Relaxed surfaces of GaRuO4 (P21/c)

Miller indices refer to the conventional cell with roughly a = 5.5 Å, b = 4.6 Å, c = 5.5 Å, beta = 112.5°. A slab's termination, or an adsorbate's site, needn't be the most stable one. Unless it was free, the lattice is the bulk crystal's, which may come from another functional.

A (110) slab (16 Ga, 64 O and 16 Ru atoms), relaxed in r2SCAN with the first 48 atoms held:
96
Lattice="5.4511 0 0 1.1262 13.5208 0 0 0 29.4977" pbc="T T F"
O 1.014 2.472 11.871
O 4.303 9.232 11.871
O 3.74 2.177 12.197
O 1.577 8.937 12.197
Ru 2.207 1.006 12.371
Ga 1.126 4.386 12.371
Ru 5.496 7.766 12.371
Ga 4.415 11.147 12.371
O 3.964 6.596 12.545
O 1.801 13.356 12.545
O 1.238 6.301 12.871
O 4.527 13.061 12.871
O 2.711 4.388 13.554
O 6 11.148 13.554
O 5.436 4.041 13.937
O 3.274 10.801 13.937
Ga 3.852 2.864 14.053
Ru 2.771 6.244 14.053
Ga 1.689 9.624 14.053
Ru 6.059 13.004 14.053
O 2.267 1.686 14.168
O 5.556 8.447 14.168
O 4.993 1.34 14.552
O 2.83 8.1 14.552
O 4.303 6.187 15.235
O 2.141 12.947 15.235
O 1.577 5.892 15.561
O 4.866 12.652 15.561
Ga 1.126 1.341 15.735
Ru 5.496 4.721 15.735
Ga 4.415 8.102 15.735
Ru 3.334 11.482 15.735
O 3.964 3.551 15.908
O 1.801 10.311 15.908
O 1.238 3.256 16.234
O 4.527 10.016 16.234
O 2.711 1.343 16.918
O 6 8.103 16.918
O 5.436 0.996 17.301
O 3.274 7.757 17.301
Ru 2.771 3.199 17.416
Ga 1.689 6.579 17.416
Ru 6.059 9.959 17.416
Ga 4.978 13.34 17.416
O 5.556 5.402 17.532
O 3.393 12.162 17.532
O 2.83 5.055 17.915
O 6.119 11.816 17.915
O 2.9 3.929 7.522
O 6.189 10.689 7.523
O 1.004 5.563 8.455
O 4.292 12.323 8.455
Ru 1.955 3.989 8.907
Ru 5.244 10.75 8.907
O 0.61 2.806 9.049
O 3.899 9.567 9.049
Ga 3.367 0.418 9.305
Ga 1.205 7.178 9.305
O 3.357 2.331 9.43
O 1.195 9.091 9.43
O 5.015 0.52 10.109
O 2.852 7.28 10.109
O 2.106 0.236 10.601
Ru 4.928 2.459 10.636
O 2.436 4.659 10.587
O 5.394 6.996 10.601
Ru 2.766 9.219 10.636
O 5.725 11.419 10.587
Ga 3.899 5.836 10.827
Ga 1.736 12.597 10.827
O 5.084 4.374 11.103
O 2.922 11.135 11.103
O 4.233 3.185 18.694
O 2.071 9.946 18.694
O 1.477 2.821 18.858
O 4.766 9.581 18.858
Ga 4.531 5.098 19.004
Ga 2.368 11.858 19.004
Ru 5.39 1.653 19.138
Ru 3.228 8.414 19.138
O 3.842 0.505 19.355
O 1.68 7.266 19.355
O 1.103 0.138 19.753
O 4.392 6.898 19.753
O 0.439 5.026 20.391
O 3.727 11.786 20.391
Ga 1.298 3.453 20.673
Ga 4.587 10.214 20.673
Ru 2.64 0.437 20.894
O 5.365 2.212 20.9
Ru 5.928 7.197 20.894
O 3.203 8.972 20.9
O 2.651 2.305 21.174
O 5.94 9.066 21.174
O 0.599 6.617 22.441
O 3.888 13.377 22.441

A (101) slab (16 Ga, 64 O and 16 Ru atoms), relaxed in r2SCAN:
96
Lattice="4.537 0 0 0 18.23 0 0 0 24.984" pbc="T T F"
O 0.638 8.47 6.06
O 0.638 17.584 6.06
O 3.138 1.424 7.148
O 3.327 5.799 7.052
O 3.138 10.539 7.148
O 3.327 14.914 7.051
Ru 4.348 0.118 7.281
O 1.245 3.227 7.28
Ru 4.348 9.233 7.281
O 1.245 12.342 7.28
Ga 0.078 4.626 7.471
Ga 0.078 13.741 7.471
Ru 2.227 2.311 8.618
Ga 2.643 6.484 8.623
Ru 2.227 11.426 8.618
Ga 2.643 15.599 8.623
O 0.895 0.783 8.664
O 3.65 8.157 8.679
O 0.895 9.899 8.664
O 3.65 17.272 8.679
O 3.611 3.702 8.847
O 1.004 5.549 8.836
O 3.61 12.817 8.847
O 1.004 14.664 8.836
O 3.13 1.361 10.088
O 3.13 10.476 10.088
O 1.375 3.114 10.195
O 1.374 12.229 10.195
Ru 0.059 4.514 10.325
O 3.285 5.959 10.317
O 1.416 7.706 10.335
Ga 0.019 9.111 10.257
Ru 0.059 13.629 10.325
O 3.285 15.074 10.317
O 1.416 16.821 10.335
Ga 0.019 18.226 10.257
O 0.899 0.869 11.747
Ga 2.301 2.193 11.657
O 3.708 3.647 11.729
Ru 2.273 6.852 11.73
O 0.899 9.984 11.747
Ga 2.301 11.308 11.657
O 3.708 12.762 11.729
Ru 2.273 15.967 11.73
O 0.975 5.383 11.769
O 3.623 8.259 11.765
O 0.975 14.498 11.769
O 3.623 17.374 11.765
O 3.243 1.429 13.215
O 3.167 5.943 13.237
O 1.355 7.668 13.219
O 3.243 10.544 13.215
O 3.167 15.058 13.237
O 1.355 16.783 13.219
O 1.44 3.165 13.255
Ga 0.032 4.619 13.327
Ru 0.005 9.075 13.254
O 1.44 12.28 13.255
Ga 0.032 13.734 13.327
Ru 0.005 18.19 13.254
O 3.685 8.221 14.649
O 3.685 17.336 14.649
O 1.016 0.854 14.667
Ru 2.327 2.298 14.659
Ga 2.287 6.816 14.727
O 1.016 9.968 14.667
Ru 2.327 11.413 14.659
Ga 2.287 15.932 14.727
O 3.643 3.698 14.789
O 3.643 12.813 14.789
O 0.861 5.451 14.896
O 0.861 14.566 14.896
O 3.272 1.264 16.148
O 1.342 3.11 16.137
O 3.272 10.378 16.148
O 1.342 12.225 16.137
O 3.164 6.029 16.32
O 1.381 7.77 16.305
O 3.164 15.143 16.32
O 1.381 16.885 16.305
Ga 0.374 0.328 16.361
Ru 4.496 4.501 16.366
Ga 0.374 9.443 16.361
Ru 4.496 13.616 16.366
Ga 2.346 2.186 17.513
Ga 2.346 11.301 17.513
O 3.514 3.585 17.704
Ru 2.079 6.694 17.703
O 3.514 12.7 17.704
Ru 2.079 15.809 17.703
O 0.869 5.388 17.836
O 0.869 14.503 17.836
O 1.058 1.013 17.932
O 1.058 10.128 17.933
O 2.907 7.458 18.924
O 2.906 16.572 18.924

A (11-2) slab (20 Ga, 80 O and 20 Ru atoms), relaxed in r2SCAN with the first 44 atoms held:
120
Lattice="10.0867 0 0 -0.6086 10.5679 0 0 0 25.9888" pbc="T T F"
O 3.896 2.238 10.844
O 8.635 7.522 10.844
Ru 3.282 0.425 11.24
Ga 5.652 3.067 11.24
Ru 8.021 5.709 11.24
Ga 0.304 8.351 11.24
O 7.408 3.895 11.636
O 2.061 9.179 11.636
O 1.576 1.109 11.802
O 6.315 6.393 11.802
O 2.365 4.273 11.861
O 7.104 9.557 11.861
O 6.619 1.553 12.067
O 1.271 6.837 12.067
Ru 8.326 2.373 12.403
Ga 0.609 5.015 12.403
Ru 2.978 7.657 12.403
Ga 5.348 10.299 12.403
O -0.054 3.192 12.739
O 4.685 8.476 12.739
O 4.2 0.472 12.944
O 8.939 5.756 12.944
O 4.989 3.636 13.003
O -0.358 8.92 13.003
O 9.243 0.85 13.169
O 3.896 6.134 13.169
Ga 0.913 1.678 13.565
Ru 3.282 4.32 13.565
Ga 5.652 6.962 13.565
Ru 8.021 9.604 13.565
O 2.669 2.507 13.961
O 7.408 7.791 13.961
O 1.576 5.005 14.128
O 6.315 10.289 14.128
O 7.713 2.885 14.187
O 2.365 8.168 14.187
O 1.88 0.165 14.392
O 6.619 5.449 14.392
Ru 3.587 0.984 14.728
Ga 5.956 3.626 14.728
Ru 8.326 6.268 14.728
Ga 0.609 8.91 14.728
O 5.294 1.804 15.064
O -0.054 7.088 15.064
O 6.979 5.065 6.415
O 1.632 10.349 6.415
O 6.984 1.947 7.263
O 1.636 7.231 7.263
O 4.806 0.463 7.939
Ru 7.763 5.07 7.861
O 9.544 5.747 7.939
Ru 2.415 10.355 7.861
Ga 5.301 2.268 8.093
Ga -0.047 7.552 8.093
O 3.727 3.172 8.247
O 8.467 8.457 8.247
O 9.698 1.124 8.35
O 8.77 3.575 8.418
O 4.35 6.408 8.35
O 3.423 8.859 8.418
Ru 8.047 1.753 8.796
Ru 2.7 7.037 8.796
Ga 0.314 4.388 9.09
Ga 5.053 9.672 9.09
O 2.055 5.21 9.153
O 6.794 10.494 9.153
O 2.362 0.362 9.49
O 7.101 5.646 9.49
O 6.345 2.57 9.566
O 1.318 2.884 9.605
O 0.998 7.853 9.566
O 6.057 8.168 9.605
Ru 3.075 3.734 9.945
Ru 7.814 9.019 9.945
Ga 0.551 1.173 10.118
Ga 5.29 6.457 10.118
O 4.7 4.599 10.4
O 9.439 9.883 10.4
O 8.923 1.859 10.617
O 3.575 7.143 10.617
O 9.756 5.031 10.704
O 4.409 10.315 10.705
O 0.245 2.255 15.266
O 4.209 4.39 15.335
O 4.985 7.54 15.266
O 8.949 9.674 15.335
O 9.256 4.801 15.573
O 3.909 10.085 15.573
Ga 6.307 0.29 15.833
Ga 0.959 5.574 15.833
Ru 8.638 2.956 15.944
Ru 3.29 8.24 15.944
O 7.952 1.156 16.37
O 6.889 3.624 16.426
O 2.604 6.44 16.37
O 1.541 8.908 16.426
O 2.908 1.589 16.642
O 7.647 6.873 16.642
Ga 1.144 2.378 16.893
O 1.852 4.151 16.901
Ga 5.883 7.662 16.893
O 6.591 9.435 16.901
Ru 3.661 4.933 17.012
Ru 8.4 10.217 17.012
O 9.507 3.064 17.537
O 4.16 8.348 17.537
O 0.516 0.679 17.565
O 5.255 5.963 17.565
Ga 6.347 4.492 17.941
Ga 0.999 9.776 17.941
O 5.465 1.024 17.98
O 4.651 3.578 18.022
O 0.118 6.308 17.981
O 9.39 8.862 18.022
Ru 3.862 1.51 18.32
Ru 8.601 6.794 18.32
O 7.843 5.119 18.771
O 2.495 10.403 18.771
O 3.089 2.323 19.562
O 7.829 7.607 19.563

A (30-2) slab (12 Ga, 48 O and 12 Ru atoms), relaxed in r2SCAN:
72
Lattice="4.537 0 0 0 15.6574 0 0 0 25.6963" pbc="T T F"
O 2.679 15.102 7.05
O 3.993 5.77 7.191
O 1.064 2.63 7.834
O 3.733 8.617 7.949
Ga 0.146 4.15 7.975
Ru 4.429 7.022 8.493
Ru 2.206 14.714 8.601
O 1.26 13.208 8.677
O 3.791 11.53 8.875
O 1.081 5.475 8.97
O 3.227 3.814 9.057
Ga 2.14 2.282 9.312
Ga 4.357 9.764 9.395
O 1.46 0.446 9.513
O 0.978 8.275 9.628
O 3.633 14.442 9.74
O 3.268 6.658 9.931
Ru 0.01 12.653 10.118
Ru 2.304 5.011 10.333
O 0.964 11.054 10.535
O 3.671 1.677 10.619
O 1.33 3.336 10.674
O 3.136 9.475 10.759
Ga 2.158 7.842 11.106
Ga 4.489 15.635 11.188
O 0.928 13.977 11.332
O 3.208 12.318 11.479
O 1.361 6.186 11.588
O 3.598 4.521 11.664
Ru 4.504 2.861 11.959
Ru 2.224 10.691 11.972
O 0.916 1.206 12.339
O 1.275 9.053 12.37
O 3.125 15.28 12.435
O 3.611 7.424 12.551
Ga 2.273 13.565 12.765
Ga 0.005 5.726 12.933
O 1.343 11.866 13.147
O 0.857 4.011 13.263
O 3.543 10.238 13.327
O 3.184 2.427 13.359
Ru 2.235 0.771 13.74
Ru 4.492 8.599 13.726
O 1.329 14.769 14.034
O 3.629 13.104 14.109
O 0.939 6.973 14.218
O 3.197 5.313 14.366
Ga 2.22 3.655 14.51
Ga 4.427 11.449 14.592
O 0.867 9.816 14.939
O 3.598 0.297 15.025
O 1.402 1.956 15.079
O 3.232 8.236 15.162
Ru 0.035 14.28 15.366
Ru 2.278 6.638 15.579
O 0.999 12.632 15.766
O 1.364 4.848 15.957
O 3.247 11.015 16.069
O 3.728 3.186 16.185
Ga 2.088 9.526 16.302
Ga 4.407 1.35 16.387
O 0.958 15.476 16.642
O 3.349 13.815 16.728
O 1.522 7.76 16.823
O 3.527 6.081 17.021
Ru 4.474 4.576 17.096
Ru 2.16 12.268 17.204
O 1.464 10.673 17.748
Ga 2.414 15.14 17.724
O 3.332 1.003 17.865
O 1.724 13.519 18.507
O 0.413 4.186 18.646

A (001) slab (12 Ga, 48 O and 12 Ru atoms), relaxed in r2SCAN:
72
Lattice="4.537 0 0 0 10.9168 0 0 0 28.5285" pbc="T T F"
O 1.339 4.879 7.192
O 1.339 10.337 7.192
O 0.994 2.07 7.351
O 0.994 7.529 7.351
Ru 0.182 0.594 8.029
Ru 0.182 6.052 8.029
Ga 2.114 3.464 8.164
Ga 2.114 8.922 8.164
O 3.664 4.417 8.682
O 3.664 9.875 8.682
O 3.201 1.699 8.806
O 3.201 7.158 8.806
O 0.902 0.432 9.732
O 0.902 5.891 9.732
O 1.355 3.169 9.853
O 1.355 8.627 9.853
Ru 2.306 1.603 10.493
Ga 4.447 4.3 10.488
Ru 2.306 7.062 10.493
Ga 4.447 9.759 10.488
O 3.123 0.036 11.236
O 3.123 5.494 11.236
O 3.621 2.741 11.309
O 3.621 8.199 11.309
O 1.363 1.518 12.212
O 1.363 6.976 12.212
O 0.845 4.23 12.285
O 0.845 9.689 12.285
Ru 0.015 2.675 13.021
Ga 2.247 5.415 13.02
Ru 0.015 8.133 13.021
Ga 2.247 10.874 13.02
O 3.666 1.116 13.738
O 3.666 6.574 13.738
O 3.172 3.83 13.805
O 3.172 9.289 13.805
O 0.904 2.589 14.724
O 0.904 8.047 14.724
O 1.397 5.303 14.79
O 1.397 10.762 14.79
Ga 4.515 1.003 15.509
Ru 2.284 3.744 15.507
Ga 4.515 6.462 15.509
Ru 2.284 9.202 15.507
O 3.113 2.189 16.243
O 3.113 7.647 16.243
O 3.632 4.901 16.316
O 3.632 10.359 16.316
O 1.352 3.678 17.219
O 1.352 9.136 17.219
O 0.854 0.925 17.293
O 0.854 6.383 17.293
Ga 2.179 2.119 18.041
Ru 0.038 4.816 18.036
Ga 2.179 7.577 18.041
Ru 0.038 10.274 18.036
O 3.623 3.25 18.676
O 3.623 8.708 18.676
O 3.17 0.528 18.797
O 3.17 5.987 18.797
O 0.933 4.72 19.722
O 0.933 10.178 19.722
O 1.396 2.002 19.846
O 1.396 7.461 19.846
Ga 4.383 2.955 20.364
Ga 4.383 8.414 20.364
Ru 2.451 0.367 20.5
Ru 2.451 5.825 20.5
O 3.262 4.348 21.177
O 3.262 9.807 21.177
O 3.607 1.54 21.336
O 3.607 6.998 21.336

A (010) slab (12 Ga, 48 O and 12 Ru atoms), relaxed in r2SCAN:
72
Lattice="5.4511 0 0 1.1262 10.0236 0 0 0 27.5915" pbc="T T F"
O 1.947 3.767 7.018
O 5.236 8.779 7.019
O 5.555 1.597 7.222
O 3.393 6.609 7.222
Ru 1.438 2.502 8.111
Ru 4.727 7.514 8.111
Ga 5.414 0.011 8.344
Ga 3.252 5.023 8.344
O 1.73 0.739 8.806
O 5.019 5.75 8.806
O 3.228 3.229 8.941
O 1.065 8.24 8.941
O 0.471 3.272 9.451
O 3.76 8.284 9.451
O 4.268 0.746 9.573
O 2.106 5.758 9.573
Ru 4.33 2.551 10.382
Ru 2.168 7.563 10.383
Ga 2.725 0.076 10.491
Ga 6.014 5.088 10.491
O 4.402 4.365 11.171
O 2.24 9.377 11.171
O 2.77 1.842 11.263
O 6.059 6.854 11.263
O 5.516 1.866 11.758
O 1.688 4.286 11.826
O 3.353 6.878 11.758
O 4.977 9.298 11.826
Ga 0.011 0.051 12.639
Ga 3.299 5.063 12.639
Ru 1.627 2.558 12.672
Ru 4.916 7.57 12.673
O 1.596 0.835 13.519
O 3.201 3.299 13.526
O 4.884 5.847 13.519
O 1.038 8.311 13.526
O 4.321 0.835 14.073
O 0.475 3.299 14.066
O 2.159 5.847 14.073
O 3.764 8.311 14.066
Ru 4.353 2.558 14.919
Ru 2.19 7.57 14.919
Ga 2.736 0.051 14.952
Ga 0.574 5.063 14.952
O 2.79 1.866 15.833
O 4.414 4.286 15.766
O 6.079 6.878 15.833
O 2.251 9.298 15.766
O 5.496 1.842 16.328
O 3.333 6.854 16.328
O 1.677 4.365 16.421
O 4.965 9.377 16.421
Ga 5.451 0.076 17.101
Ga 3.288 5.088 17.101
Ru 1.605 2.551 17.209
Ru 4.894 7.563 17.209
O 1.543 0.746 18.018
O 4.832 5.758 18.018
O 3.197 3.272 18.14
O 1.034 8.284 18.14
O 0.502 3.229 18.65
O 3.791 8.24 18.65
O 4.456 0.739 18.786
O 2.293 5.75 18.786
Ga 2.689 0.011 19.247
Ga 5.977 5.023 19.248
Ru 4.164 2.502 19.481
Ru 2.001 7.514 19.481
O 2.83 1.597 20.37
O 6.118 6.609 20.37
O 4.673 3.767 20.573
O 2.51 8.778 20.573

A (111) slab (20 Ga, 80 O and 20 Ru atoms), relaxed in r2SCAN:
120
Lattice="7.0921 0 0 2.4808 13.9772 0 0 0 26.0199" pbc="T T F"
O 6.576 4.085 7.145
O 7.816 11.074 7.145
O 4.319 2.44 7.205
O 5.559 9.428 7.205
O 2.626 0.398 7.365
O 1.562 5.972 7.372
O 3.866 7.386 7.365
O 2.802 12.961 7.372
Ru 0.853 0.555 8.065
Ru 4.262 0.83 8.063
Ga 5.04 3.939 8.102
Ga 1.001 4.167 8.102
Ru 2.093 7.544 8.065
Ru 5.502 7.818 8.063
Ga 6.28 10.927 8.102
Ga 2.241 11.156 8.102
O 6.178 1.105 8.67
O 1.468 2.43 8.674
O 7.418 8.093 8.669
O 2.708 9.419 8.674
O 3.382 4.618 8.795
O 4.622 11.606 8.795
O 5.718 6.03 8.871
O 6.959 13.018 8.871
O 3.898 1.515 9.743
O 5.139 8.504 9.743
O 1.449 0.139 9.772
O 5.729 3.599 9.84
O 1.002 4.956 9.823
O 2.689 7.127 9.772
O 6.969 10.588 9.84
O 2.242 11.944 9.824
Ga 5.752 1.783 10.515
Ga 2.093 1.906 10.473
Ru 2.805 5.274 10.481
Ru 6.293 5.338 10.511
Ga 6.992 8.772 10.515
Ga 3.334 8.894 10.473
Ru 4.045 12.262 10.481
Ru 7.533 12.327 10.511
O 4.534 5.666 11.242
O 5.774 12.655 11.243
O 5.693 0.008 11.255
O 0.392 2.168 11.303
O 2.858 3.515 11.252
O 6.933 6.997 11.255
O 1.632 9.157 11.303
O 4.098 10.503 11.252
O 2.802 1.24 12.246
O 2.279 6.023 12.195
O 4.042 8.228 12.246
O 3.519 13.012 12.195
O 5.202 2.52 12.306
O 6.892 4.698 12.265
O 6.442 9.509 12.306
O 8.132 11.686 12.265
Ru 3.417 2.89 13.01
Ru 6.963 2.89 13.01
Ga 4.037 6.384 13.01
Ga 7.583 6.384 13.01
Ru 4.657 9.878 13.01
Ru 8.203 9.878 13.01
Ga 5.277 13.373 13.01
Ga 8.823 13.372 13.01
O 1.632 3.259 13.714
O 2.872 10.247 13.714
O 7.034 1.082 13.755
O 4.032 4.54 13.774
O 5.795 6.745 13.825
O 8.274 8.07 13.755
O 5.272 11.528 13.774
O 7.035 13.733 13.825
O 6.441 3.611 14.717
O 7.682 10.6 14.717
O 2.3 0.113 14.777
O 3.976 2.265 14.768
O 1.141 5.771 14.765
O 3.54 7.102 14.777
O 5.216 9.253 14.768
O 2.381 12.76 14.765
Ru 0.541 0.441 15.509
Ru 4.029 0.506 15.539
Ga 4.74 3.874 15.547
Ga 1.082 3.996 15.505
Ru 1.781 7.43 15.509
Ru 5.269 7.494 15.539
Ga 5.981 10.862 15.547
Ga 2.322 10.985 15.505
O 5.832 0.824 16.196
O 1.105 2.18 16.18
O 5.385 5.64 16.247
O 7.072 7.812 16.196
O 2.345 9.169 16.18
O 6.625 12.629 16.248
O 2.935 4.264 16.277
O 4.176 11.253 16.277
O 2.355 6.738 17.149
O 3.596 13.727 17.149
O 3.452 1.162 17.225
O 4.692 8.15 17.225
O 5.366 3.349 17.346
O 6.606 10.338 17.346
O 7.748 4.675 17.35
O 8.988 11.663 17.35
Ga 5.833 1.612 17.918
Ga 1.794 1.841 17.918
Ga 7.074 8.601 17.918
Ga 3.034 8.83 17.918
Ru 2.571 4.95 17.957
Ru 5.981 5.224 17.955
Ru 3.812 11.938 17.957
Ru 7.221 12.213 17.955
O 6.512 6.796 18.648
O 7.752 13.784 18.648
O 4.208 5.382 18.655
O 5.448 12.37 18.655
O 2.515 3.34 18.815
O 3.756 10.328 18.815
O 7.35 1.694 18.875
O 8.591 8.683 18.875

A (102) slab (12 Ga, 48 O and 12 Ru atoms), relaxed in r2SCAN:
72
Lattice="4.537 0 0 0 14.0015 0 0 0 26.6504" pbc="T T F"
O 1.376 2.521 7.241
O 0.631 7.878 7.163
O 3.359 5.018 7.537
Ga 0.11 3.782 7.712
O 0.904 13.989 8.094
Ru 2.112 1.312 8.477
Ru 4.324 8.379 8.505
O 3.123 9.683 8.611
O 3.67 2.57 8.868
O 1.017 4.438 9.241
Ga 2.664 5.386 9.2
O 1.171 11.368 9.19
Ga 0.148 12.955 9.496
O 3.123 0.026 9.638
O 3.633 7.016 9.631
O 0.89 8.718 9.983
O 1.446 1.808 10.138
Ru 2.201 10.268 10.255
Ru 0.053 3.14 10.493
O 3.57 11.604 10.689
O 3.266 4.51 10.76
O 1.403 6.231 11.188
O 0.901 13.322 11.171
Ga 2.371 0.557 11.402
Ga 0 7.646 11.388
O 3.13 9.002 11.5
O 3.727 1.962 11.686
O 1.329 10.691 11.943
O 0.953 3.674 12.091
Ru 4.507 12.037 12.318
Ru 2.262 5.096 12.353
O 3.629 6.447 12.668
O 3.208 13.446 12.719
O 0.892 8.153 13.028
O 1.421 1.174 13.102
Ga 2.292 9.478 13.184
Ga 0.023 2.547 13.465
O 3.69 10.851 13.548
O 3.16 3.872 13.622
O 0.939 12.58 13.931
O 1.361 5.577 13.981
Ru 4.531 6.929 14.297
Ru 2.239 13.99 14.331
O 3.222 8.351 14.558
O 3.598 1.334 14.706
O 1.459 10.063 14.963
O 0.862 3.023 15.149
Ga 0.103 11.468 15.248
Ga 2.268 4.379 15.262
O 3.672 5.794 15.462
O 3.169 12.705 15.478
O 0.997 7.515 15.889
O 1.301 0.421 15.96
Ru 2.322 8.885 16.156
Ru 4.469 1.757 16.395
O 3.714 10.217 16.511
O 3.159 3.307 16.667
O 1.365 5.009 17.018
O 0.855 11.999 17.011
Ga 2.417 13.072 17.153
Ga 0.395 6.639 17.449
O 3.285 7.587 17.408
O 3.439 0.657 17.459
O 1.401 9.455 17.782
O 0.855 2.342 18.039
Ru 2.056 3.646 18.144
Ru 4.381 10.712 18.172
O 3.173 12.037 18.555
Ga 2.378 8.242 18.937
O 1.09 7.007 19.112
O 3.644 9.504 19.408
O 2.9 4.147 19.486

A (011) slab (16 Ga, 64 O and 16 Ru atoms), relaxed in r2SCAN:
96
Lattice="7.0921 0 0 -3.3241 10.3984 0 0 0 27.8659" pbc="T T F"
O 5.968 1.432 7.217
O 4.576 6.631 7.261
O 3.402 9.413 7.449
O 5.227 4.216 7.564
Ga 4.873 2.553 8.097
Ga 4.373 8.15 8.206
O 2.724 4.919 8.375
O 0.984 10.164 8.473
Ru 6.12 0.259 8.657
Ru 4.561 5.472 8.707
O 3.217 2.208 8.8
O 1.427 7.218 8.809
Ru 2.641 0.273 8.997
Ru 1.107 5.429 8.975
O 0.404 3.793 9.111
O -1.274 8.818 9.092
O 0.809 0.953 9.224
O -0.823 6.094 9.362
O 3.953 7.134 9.819
O 5.582 1.923 9.852
O 4.478 4.354 10.403
O 2.866 9.529 10.358
Ga 0.268 2.374 10.517
Ga -1.274 7.557 10.601
Ga 2.167 7.674 10.579
Ga 3.761 2.449 10.674
O 3.14 0.594 10.774
O 1.593 5.766 10.768
O 2.009 3.075 11.146
O 0.429 8.288 11.16
O -0.233 3.918 11.752
O -1.872 9.1 11.782
O 0.245 1.185 12.052
O -1.424 6.389 12.106
Ru 5.079 4.562 12.211
Ru 3.431 9.752 12.195
Ru 1.523 4.521 12.295
Ru -0.13 9.738 12.297
O 4.494 2.727 12.411
O 2.851 7.918 12.376
O 3.296 5.174 12.749
O 1.647 10.389 12.724
O 2.687 0.825 13.399
O 1.017 6.024 13.398
O 1.55 3.345 13.821
O -0.088 8.542 13.837
Ga 0.903 1.488 13.908
Ga 4.469 1.48 13.948
Ga 2.786 6.695 13.918
O -1.387 4.83 14.045
Ga -0.74 6.687 13.958
O -3.073 10.032 14.029
O 6.238 2.151 14.468
O 4.568 7.35 14.467
O 3.959 3.001 15.117
O 2.284 8.185 15.142
O 4.404 0.257 15.489
O 2.761 5.448 15.455
Ru 5.733 3.654 15.571
Ru 4.061 8.836 15.569
Ru 2.176 3.613 15.655
Ru 0.5 8.822 15.671
O 1.587 1.786 15.76
O -0.082 6.99 15.814
O 0.396 4.257 16.113
O -1.289 9.474 16.084
O 5.246 5.1 16.72
O 3.502 10.285 16.706
O 5.662 2.409 17.098
O 4.115 7.581 17.092
Ga 3.494 5.726 17.191
Ga 5.088 0.501 17.287
Ga 1.437 0.618 17.265
Ga -0.105 5.801 17.349
O 2.778 3.821 17.463
O 1.065 9.044 17.508
O 3.302 1.042 18.046
O 1.673 6.252 18.014
O 0.986 2.081 18.503
O -0.646 7.222 18.642
O -0.241 4.382 18.755
O -1.887 9.756 18.774
Ru 6.148 2.746 18.891
Ru -2.478 7.903 18.869
O 5.828 0.958 19.057
O 4.038 5.967 19.066
Ru 2.694 2.703 19.159
Ru 1.135 7.916 19.209
O 2.947 8.409 19.393
O 4.531 3.256 19.49
Ga 2.882 0.025 19.659
Ga 2.382 5.622 19.768
O 2.028 3.959 20.302
O 0.529 9.161 20.417
O 2.679 1.544 20.605
O 1.287 6.743 20.648

A (021) slab (20 Ga, 80 O and 20 Ru atoms), relaxed in r2SCAN with the first 44 atoms held:
120
Lattice="10.9168 0 0 4.319 10.9903 0 0 0 24.7167" pbc="T T F"
O 6.64 4.988 10.746
O 12.099 4.988 10.746
Ru 1.649 1.467 10.813
Ru 7.108 1.467 10.813
Ga 6.538 6.962 10.813
Ga 11.997 6.962 10.813
O 6.436 8.935 10.88
O 11.894 8.935 10.88
O 5.561 2.495 11.308
O 11.019 2.495 11.308
O 3.726 9.073 11.342
O 9.185 9.073 11.342
O 2.812 2.752 11.717
O 8.27 2.752 11.717
Ru 2.729 4.682 11.846
Ru 8.188 4.682 11.846
Ga 7.618 10.178 11.846
Ga 13.076 10.178 11.846
O 2.647 6.612 11.975
O 8.105 6.612 11.975
O 1.732 0.292 12.349
O 7.19 0.292 12.349
O 5.356 6.869 12.384
O 10.815 6.869 12.384
O 4.481 0.429 12.812
O 9.939 0.429 12.812
Ga 4.379 2.403 12.879
Ga 9.837 2.403 12.879
O 4.276 4.377 12.946
O 9.735 4.377 12.946
Ru 3.809 7.898 12.879
Ru 9.267 7.898 12.879
O 7.025 4.515 13.409
O 12.484 4.515 13.409
O 7.72 8.927 13.374
O 13.179 8.927 13.374
O 4.971 9.184 13.783
O 10.43 9.184 13.783
Ru 0.57 0.124 13.912
Ru 6.028 0.124 13.912
Ga 5.458 5.619 13.912
Ga 10.917 5.619 13.912
O 5.946 2.054 14.041
O 11.404 2.054 14.041
O 3.511 7.218 7.217
O 8.97 7.218 7.217
O 3.024 4.468 7.264
O 8.482 4.468 7.264
O 3.146 1.233 7.353
O 8.604 1.233 7.354
Ru 2.888 2.908 7.994
Ru 8.346 2.908 7.994
Ga 7.692 8.359 8.107
Ga 13.15 8.359 8.107
O 6.095 9.262 8.139
O 11.554 9.262 8.139
O 5.371 5.056 8.286
O 10.83 5.056 8.286
O 8.894 9.704 8.496
O 14.352 9.704 8.496
Ru 3.872 6.036 8.592
Ru 9.331 6.036 8.592
Ga 4.316 0.554 8.83
Ga 9.774 0.554 8.83
O 4.511 2.488 8.857
O 9.97 2.488 8.857
O 1.6 2.687 9.266
O 7.058 2.687 9.266
O 7.622 6.953 9.273
O 13.081 6.953 9.273
O 4.895 7.317 9.644
O 10.353 7.317 9.644
Ru 5.001 9.248 9.662
Ru 10.46 9.248 9.662
O 0.554 0.214 9.784
O 6.012 0.214 9.784
Ga 5.424 3.853 9.893
Ga 10.882 3.853 9.893
O 3.816 4.811 10.231
O 9.275 4.811 10.231
O 3.196 0.415 10.316
O 8.654 0.415 10.316
O 3.256 2.324 14.533
O 8.714 2.324 14.533
O 3.862 6.716 14.456
O 9.32 6.716 14.456
Ga 6.582 8.838 14.793
Ga 12.041 8.838 14.793
Ru 1.624 3.276 14.986
Ru 7.082 3.276 14.986
O 6.507 6.959 15.04
O 11.965 6.959 15.041
O 6.313 10.695 15.096
O 11.771 10.694 15.096
O 5.53 4.429 15.417
O 10.988 4.429 15.417
O 4.822 0.126 15.538
O 10.281 0.127 15.539
O 2.662 4.656 15.89
O 8.12 4.656 15.89
Ru 2.754 6.552 15.958
Ru 8.212 6.552 15.958
O 8.069 8.5 16.226
O 13.528 8.5 16.226
Ga 3.461 1.486 16.336
Ga 8.919 1.485 16.336
O 1.653 2.236 16.461
O 7.112 2.236 16.461
Ga 4.342 4.329 16.812
Ga 9.8 4.329 16.811
Ru 9.083 9.883 16.934
Ru 14.541 9.884 16.935
O 4.036 6.165 17.25
O 9.494 6.164 17.25
O 4.28 2.702 17.442
O 9.738 2.702 17.442
O 3.503 0.008 17.573
O 8.961 0.008 17.573
O 5.045 9.785 17.781
O 10.503 9.784 17.782
